Relaxed crystal structures

Al(OH)F2 (I41/amd), relaxed in HSE06:
{"group": "I4_1/amd", "origin": 2, "cell": {"a": 6.943, "c": 9.788}, "sites": [["Al", "8c", 0, 0, 0], ["O", "8e", 0, 0.25, 0.0679], ["H", "8e", 0, 0.25, 0.1657], ["F", "16g", 0.1842, 0.4342, 0.875]]}

GaAl(OH)2F4 (Imma), relaxed in HSE06:
{"group": "Imma", "cell": {"a": 7.087, "b": 7.017, "c": 10.108}, "sites": [["Al", "4a", 0, 0, 0], ["Ga", "4d", 0.25, 0.25, 0.75], ["O", "4e", 0, 0.25, 0.0612], ["H", "4e", 0, 0.25, 0.1559], ["O", "4e", 0, 0.25, 0.6802], ["H", "4e", 0, 0.25, 0.5854], ["F", "16j", 0.1812, 0.4415, 0.8776]]}

InAl(OH)2F4 (Imma), relaxed in HSE06:
{"group": "Imma", "cell": {"a": 7.649, "b": 7.159, "c": 10.614}, "sites": [["Al", "4a", 0, 0, 0], ["In", "4d", 0.25, 0.25, 0.75], ["O", "4e", 0, 0.25, 0.0512], ["H", "4e", 0, 0.25, 0.1415], ["O", "4e", 0, 0.25, 0.6701], ["H", "4e", 0, 0.25, 0.5798], ["F", "16j", 0.1677, 0.4518, 0.8814]]}

ScAl(OH)2F4 (Imma), relaxed in HSE06:
{"group": "Imma", "cell": {"a": 7.624, "b": 7.096, "c": 10.376}, "sites": [["Al", "4a", 0, 0, 0], ["Sc", "4d", 0.25, 0.25, 0.75], ["O", "4e", 0, 0.25, 0.0564], ["H", "4e", 0, 0.25, 0.1487], ["O", "4e", 0, 0.25, 0.6685], ["H", "4e", 0, 0.25, 0.576], ["F", "16j", 0.1674, 0.445, 0.8795]]}

(NH4)3NaLiAl7TiF30 (P1), relaxed in HSE06:
{"group": "P1", "cell": {"a": 7.117, "b": 7.136, "c": 13.862, "alpha": 104.1, "beta": 75.11, "gamma": 120.41}, "sites": [["Ti", "1a", 0.503, -0.0009, -0.0001], ["Li", "1a", 0.0025, 0.4976, 0.0006], ["Na", "1a", 0.5004, 0.4993, 0.5029], ["Al", "1a", 0.5014, 0.499, 0.0021], ["Al", "1a", 0.4025, 0.0845, 0.2841], ["Al", "1a", 0.9055, 0.5829, 0.2763], ["Al", "1a", 0.4035, 0.5826, 0.2786], ["Al", "1a", 0.5988, 0.9125, 0.7203], ["Al", "1a", 0.0953, 0.4161, 0.7316], ["Al", "1a", 0.5957, 0.4159, 0.7289], ["F", "1a", 0.223, 0.401, 1.0048], ["F", "1a", 0.571, 0.7762, 0.9925], ["F", "1a", 0.2193, 0.8088, 0.9923], ["F", "1a", 0.776, 0.5997, 0.01], ["F", "1a", 0.4321, 0.2239, 0.0155], ["F", "1a", 0.7806, 0.1921, 0.0196], ["F", "1a", 0.4278, 1.0092, 0.1454], ["F", "1a", -0.0275, 0.5709, 0.1488], ["F", "1a", 0.4515, 0.5609, 0.144], ["F", "1a", 0.5744, -0.0087, 0.8604], ["F", "1a", 1.0237, 0.4299, 0.859], ["F", "1a", 0.5521, 0.4399, 0.8645], ["F", "1a", 0.1146, 0.5015, 0.2806], ["F", "1a", 0.48, 0.8755, 0.2849], ["F", "1a", 0.1139, 0.8808, 0.2912], ["F", "1a", 0.885, 0.4932, 0.7229], ["F", "1a", 0.5245, 0.1239, 0.7195], ["F", "1a", 0.886, 0.1187, 0.7128], ["F", "1a", 0.6908, 0.6598, 0.2767], ["F", "1a", 0.3284, 0.2872, 0.2678], ["F", "1a", 0.6935, 0.2846, 0.2669], ["F", "1a", 0.3087, 0.3392, 0.7324], ["F", "1a", 0.6695, 0.7088, 0.7368], ["F", "1a", 0.31, 0.7115, 0.7381], ["F", "1a", 0.3751, 0.1527, 0.4147], ["F", "1a", 0.8401, 0.6007, 0.4084], ["F", "1a", 0.3566, 0.6047, 0.4103], ["F", "1a", 0.6254, 0.8434, 0.5891], ["F", "1a", 0.1662, 0.3984, 0.5983], ["F", "1a", 0.6374, 0.3926, 0.5959], ["N", "1a", 0.8573, 0.1846, 0.4792], ["H", "1a", 0.7677, 0.0299, 0.5001], ["H", "1a", 0.9968, 0.2677, 0.5137], ["H", "1a", 0.7645, 0.2654, 0.51], ["H", "1a", 0.8979, 0.1816, 0.4034], ["N", "1a", 0.143, 0.8242, 0.5385], ["H", "1a", 0.2332, 0.9749, 0.5137], ["H", "1a", 0.0024, 0.7384, 0.5055], ["H", "1a", 0.2332, 0.741, 0.5108], ["H", "1a", 0.1056, 0.8375, 0.615], ["N", "1a", 0.9648, 0.0261, 0.1112], ["H", "1a", 0.9069, 0.8716, 0.069], ["H", "1a", 0.0679, 0.0409, 0.1548], ["H", "1a", 1.0475, 0.1491, 0.0658], ["H", "1a", 0.8363, 0.0442, 0.1567]]}

(NH4)3NaLiAl7SnF30 (P1), relaxed in HSE06:
{"group": "P1", "cell": {"a": 7.114, "b": 7.148, "c": 13.889, "alpha": 103.23, "beta": 75.56, "gamma": 120.45}, "sites": [["Sn", "1a", 0.505, 1.0006, -0.0001], ["Li", "1a", 0.0064, 0.4946, -0.0033], ["Na", "1a", 0.5005, 0.5025, 0.5008], ["Al", "1a", 0.5006, 0.4982, 0.001], ["Al", "1a", 0.4037, 0.0833, 0.2869], ["Al", "1a", 0.9066, 0.5817, 0.2771], ["Al", "1a", 0.4022, 0.5789, 0.2789], ["Al", "1a", 0.5993, 0.9177, 0.7181], ["Al", "1a", 0.0958, 0.421, 0.7297], ["Al", "1a", 0.5957, 0.4206, 0.7279], ["F", "1a", 0.2312, 0.4321, 0.0087], ["F", "1a", 0.6014, 0.7821, 0.9888], ["F", "1a", 0.2101, 0.7984, 0.9807], ["F", "1a", 0.77, 0.5712, 0.0049], ["F", "1a", 0.4042, 0.219, 0.0187], ["F", "1a", 0.7943, 0.2016, 0.0289], ["F", "1a", 0.4121, -0.0016, 0.1495], ["F", "1a", 0.9717, 0.5929, 0.1513], ["F", "1a", 0.467, 0.5681, 0.1447], ["F", "1a", 0.5946, 1.0098, 0.8539], ["F", "1a", 0.0208, 0.4128, 0.8554], ["F", "1a", 0.5405, 0.4349, 0.8632], ["F", "1a", 0.1169, 0.4981, 0.2736], ["F", "1a", 0.4854, 0.8755, 0.2848], ["F", "1a", 0.1144, 0.8799, 0.2984], ["F", "1a", 0.8827, 0.4981, 0.7267], ["F", "1a", 0.5248, 0.1284, 0.7157], ["F", "1a", 0.8904, 0.1221, 0.7028], ["F", "1a", 0.6889, 0.6594, 0.2835], ["F", "1a", 0.3284, 0.2839, 0.2689], ["F", "1a", 0.6935, 0.2846, 0.2647], ["F", "1a", 0.3104, 0.3432, 0.7263], ["F", "1a", 0.671, 0.7146, 0.7358], ["F", "1a", 0.3102, 0.717, 0.7415], ["F", "1a", 0.3848, 0.1505, 0.4165], ["F", "1a", 0.8444, 0.5856, 0.4083], ["F", "1a", 0.3435, 0.5949, 0.4087], ["F", "1a", 0.6159, 0.8442, 0.588], ["F", "1a", 0.1681, 0.4235, 0.5978], ["F", "1a", 0.6463, 0.4075, 0.5959], ["N", "1a", 0.8548, 0.1929, 0.4797], ["H", "1a", 0.7655, 0.0389, 0.5018], ["H", "1a", 0.9962, 0.2779, 0.5125], ["H", "1a", 0.7631, 0.2739, 0.51], ["H", "1a", 0.8925, 0.1897, 0.4042], ["N", "1a", 0.1308, 0.8245, 0.5454], ["H", "1a", 0.2412, 0.9593, 0.5089], ["H", "1a", 0.0073, 0.7256, 0.5022], ["H", "1a", 0.2077, 0.7395, 0.5499], ["H", "1a", 0.0666, 0.8695, 0.6152], ["N", "1a", 0.9433, -0.0166, 0.1196], ["H", "1a", 0.9033, 0.8352, 0.0746], ["H", "1a", 0.0638, 0.0163, 0.1577], ["H", "1a", -0.0047, 0.1069, 0.0779], ["H", "1a", 0.8071, -0.0294, 0.1699]]}

(NH4)2K3Al4TaF22 (P1), relaxed in HSE06:
{"group": "P1", "cell": {"a": 5.156, "b": 5.148, "c": 18.637, "alpha": 98.34, "beta": 81.58, "gamma": 90.01}, "sites": [["Ta", "1a", -0.2306, 0.7402, 0.5068], ["K", "1a", 0.3372, 0.1666, 0.3697], ["K", "1a", 0.8607, 0.6441, 0.2995], ["K", "1a", 0.1741, 1.3297, 0.6817], ["Al", "1a", 0.9143, 0.0894, 0.174], ["Al", "1a", 0.4152, 0.5906, 0.1741], ["Al", "1a", 0.0993, 0.9038, 0.8236], ["Al", "1a", 0.5993, 0.404, 0.8236], ["F", "1a", 0.98, 0.0499, 0.0787], ["F", "1a", 0.4531, 0.5268, 0.0787], ["F", "1a", 0.0466, 0.9545, 0.9225], ["F", "1a", 0.5476, 0.457, 0.9225], ["F", "1a", 0.8457, 0.1306, 0.2722], ["F", "1a", 0.3751, 0.6573, 0.2723], ["F", "1a", 0.1498, 0.855, 0.7287], ["F", "1a", 0.6489, 0.3532, 0.7287], ["F", "1a", 0.1846, 0.32, 0.183], ["F", "1a", 0.6917, 0.3697, 0.1762], ["F", "1a", 0.6409, 0.8639, 0.1704], ["F", "1a", 0.1347, 0.8133, 0.177], ["F", "1a", 0.3133, 0.1897, 0.8274], ["F", "1a", 0.8167, 0.1259, 0.8279], ["F", "1a", 0.8819, 0.6214, 0.8265], ["F", "1a", 0.3776, 0.6862, 0.8276], ["F", "1a", 0.5469, -0.0347, 0.5762], ["F", "1a", 0.9845, 0.5228, 0.4245], ["F", "1a", 0.5129, 0.4787, 0.4956], ["F", "1a", 0.6346, -0.1166, 0.4275], ["F", "1a", -0.0768, 0.579, 0.5738], ["F", "1a", 1.0371, -0.0086, 0.4969], ["N", "1a", 0.5111, -0.0076, -0.0089], ["N", "1a", 0.0107, 0.4922, -0.009], ["H", "1a", 0.6582, 0.009, 0.0226], ["H", "1a", 0.3321, 0.0128, 0.0238], ["H", "1a", 0.5292, 0.1388, 0.9585], ["H", "1a", 0.5255, 0.8106, 0.9591], ["H", "1a", 0.155, 0.508, 0.0237], ["H", "1a", 0.8301, 0.5061, 0.0225], ["H", "1a", 0.0277, 0.6411, 0.9592], ["H", "1a", 0.0299, 0.312, 0.9582]]}

(NH4)2Rb3Al4TaF22 (P1), relaxed in HSE06:
{"group": "P1", "cell": {"a": 5.172, "b": 5.173, "c": 19.231, "alpha": 93.71, "beta": 77.68, "gamma": 89.76}, "sites": [["Ta", "1a", 0.8823, 0.8374, 0.5017], ["Rb", "1a", -0.0034, 0.4632, 0.9876], ["Rb", "1a", 0.7174, 0.5381, 0.3309], ["Rb", "1a", 0.2426, 0.3871, 0.6801], ["Al", "1a", 0.8547, 0.0056, 0.1698], ["Al", "1a", 0.3533, 0.5063, 0.171], ["Al", "1a", 0.1217, 0.9245, 0.8308], ["Al", "1a", 0.6234, 0.424, 0.8287], ["F", "1a", 0.9217, -0.0149, 0.0768], ["F", "1a", 0.434, 0.4834, 0.0791], ["F", "1a", 0.0473, 0.9481, 0.9258], ["F", "1a", 0.5452, 0.4475, 0.9259], ["F", "1a", 0.7843, 0.0287, 0.2669], ["F", "1a", 0.2708, 0.5293, 0.266], ["F", "1a", 0.194, 0.9015, 0.7385], ["F", "1a", 0.6977, 0.4017, 0.7366], ["F", "1a", 0.1266, 0.2288, 0.1727], ["F", "1a", 0.627, 0.2818, 0.1761], ["F", "1a", 0.576, 0.7846, 0.1756], ["F", "1a", 0.075, 0.7317, 0.1722], ["F", "1a", 0.3412, 0.2056, 0.8331], ["F", "1a", 0.842, 0.1502, 0.8341], ["F", "1a", 0.8979, 0.6448, 0.8338], ["F", "1a", 0.3964, 0.7002, 0.8338], ["F", "1a", 0.6382, 1.0268, 0.5716], ["F", "1a", 1.1279, 0.6478, 0.42], ["F", "1a", 0.6497, 0.5627, 0.4918], ["F", "1a", 0.7524, 0.9876, 0.425], ["F", "1a", 1.0375, 0.6698, 0.566], ["F", "1a", 0.1377, 1.1, 0.4899], ["N", "1a", 0.4932, 0.9642, 0.9923], ["N", "1a", 0.241, 0.0482, 0.3276], ["H", "1a", 0.6298, -0.0295, 0.0238], ["H", "1a", 0.3061, -0.0268, 0.0234], ["H", "1a", 0.5195, 0.1195, 0.9608], ["H", "1a", 0.5174, 0.7939, 0.9607], ["H", "1a", 0.4301, 0.0493, 0.2971], ["H", "1a", 0.1056, 0.0531, 0.2957], ["H", "1a", 0.2087, 0.2025, 0.3642], ["H", "1a", 0.2138, -0.1175, 0.3546]]}

(NH4)2Rb3Al4TaF22 (P1), relaxed in HSE06:
{"group": "P1", "cell": {"a": 5.173, "b": 5.168, "c": 37.031, "alpha": 92.03, "beta": 91.85, "gamma": 89.8}, "sites": [["Ta", "1a", 0.4603, 0.9221, 0.6819], ["Ta", "1a", 0.5244, 0.8838, 0.8294], ["Rb", "1a", 0.0084, 0.5163, 0.0771], ["Rb", "1a", 0.049, 0.561, 0.2496], ["Rb", "1a", 0.0891, 0.6052, 0.4221], ["Rb", "1a", 0.1203, 0.6399, 0.5969], ["Rb", "1a", 0.9504, 0.4403, 0.7733], ["Rb", "1a", 0.9665, 0.4704, 0.9216], ["Al", "1a", -0.0114, -0.0066, -0.0029], ["Al", "1a", 0.4879, 0.4933, -0.0039], ["Al", "1a", 0.0301, 0.0398, 0.1697], ["Al", "1a", 0.5298, 0.5394, 0.1683], ["Al", "1a", 0.0708, 0.0846, 0.3421], ["Al", "1a", 0.5704, 0.5842, 0.3406], ["Al", "1a", 0.1109, 0.1271, 0.5135], ["Al", "1a", 0.6106, 0.6277, 0.5141], ["F", "1a", 0.9829, 0.9773, 0.9503], ["F", "1a", 0.4733, 0.4868, 0.9493], ["F", "1a", -0.0048, 0.0094, 0.0452], ["F", "1a", 0.5025, 0.501, 0.0452], ["F", "1a", 0.2093, 0.275, -0.0018], ["F", "1a", 0.7112, 0.2181, -0.0026], ["F", "1a", 0.7679, 0.7127, -0.0017], ["F", "1a", 0.2667, 0.7699, -0.0004], ["F", "1a", 0.0197, 0.0261, 0.1223], ["F", "1a", 0.5183, 0.5291, 0.1217], ["F", "1a", 0.0408, 0.0533, 0.2178], ["F", "1a", 0.5418, 0.5506, 0.2174], ["F", "1a", 0.3073, 0.2635, 0.1706], ["F", "1a", 0.8073, 0.3174, 0.1705], ["F", "1a", 0.7535, 0.8164, 0.1708], ["F", "1a", 0.2534, 0.7626, 0.171], ["F", "1a", 0.0602, 0.072, 0.2947], ["F", "1a", 0.5595, 0.5732, 0.2941], ["F", "1a", 0.0816, 0.0974, 0.3901], ["F", "1a", 0.5818, 0.5961, 0.3898], ["F", "1a", 0.2941, 0.3623, 0.343], ["F", "1a", 0.7939, 0.3084, 0.3429], ["F", "1a", 0.8478, 0.8074, 0.3431], ["F", "1a", 0.348, 0.8613, 0.3431], ["F", "1a", 0.0937, 0.1167, 0.4663], ["F", "1a", 0.6067, 0.6159, 0.4674], ["F", "1a", 0.1285, 0.1395, 0.5626], ["F", "1a", 0.615, 0.639, 0.5622], ["F", "1a", 0.386, 0.3492, 0.5148], ["F", "1a", 0.8893, 0.403, 0.5164], ["F", "1a", 0.8367, 0.9061, 0.5162], ["F", "1a", 0.3328, 0.8524, 0.5146], ["F", "1a", 0.2875, 0.1046, 0.7179], ["F", "1a", 0.6244, 0.7419, 0.6397], ["F", "1a", 0.2223, 0.6453, 0.678], ["F", "1a", 0.2515, 0.0768, 0.6435], ["F", "1a", 0.6902, 0.7524, 0.7129], ["F", "1a", 0.6987, 0.1901, 0.6743], ["F", "1a", 0.6704, 0.0675, 0.869], ["F", "1a", 0.238, 0.7644, 0.8534], ["F", "1a", 0.807, -0.025, 0.799], ["F", "1a", 0.4024, 0.7007, 0.7851], ["F", "1a", 0.7176, 0.5813, 0.84], ["F", "1a", 0.3431, 0.1788, 0.8125], ["N", "1a", 0.5072, 0.0164, 0.0797], ["N", "1a", 0.5493, 0.0614, 0.2519], ["N", "1a", 0.5894, 0.1055, 0.424], ["N", "1a", 0.6398, 0.1513, 0.5931], ["H", "1a", 0.6726, 0.0179, 0.0956], ["H", "1a", 0.3487, 0.0206, 0.0955], ["H", "1a", 0.5053, 0.1766, 0.0639], ["H", "1a", 0.5029, 0.8508, 0.0635], ["H", "1a", 0.7149, 0.0658, 0.2677], ["H", "1a", 0.3909, 0.0644, 0.2677], ["H", "1a", 0.5446, 0.2205, 0.2359], ["H", "1a", 0.5469, 0.8948, 0.2358], ["H", "1a", 0.7546, 0.1086, 0.4399], ["H", "1a", 0.4307, 0.1106, 0.4397], ["H", "1a", 0.587, 0.2645, 0.408], ["H", "1a", 0.5853, 0.9387, 0.408], ["H", "1a", 0.8, 0.1575, 0.5774], ["H", "1a", 0.4744, 0.1607, 0.5771], ["H", "1a", 0.6417, 0.2999, 0.6119], ["H", "1a", 0.6386, 0.9812, 0.6065]]}
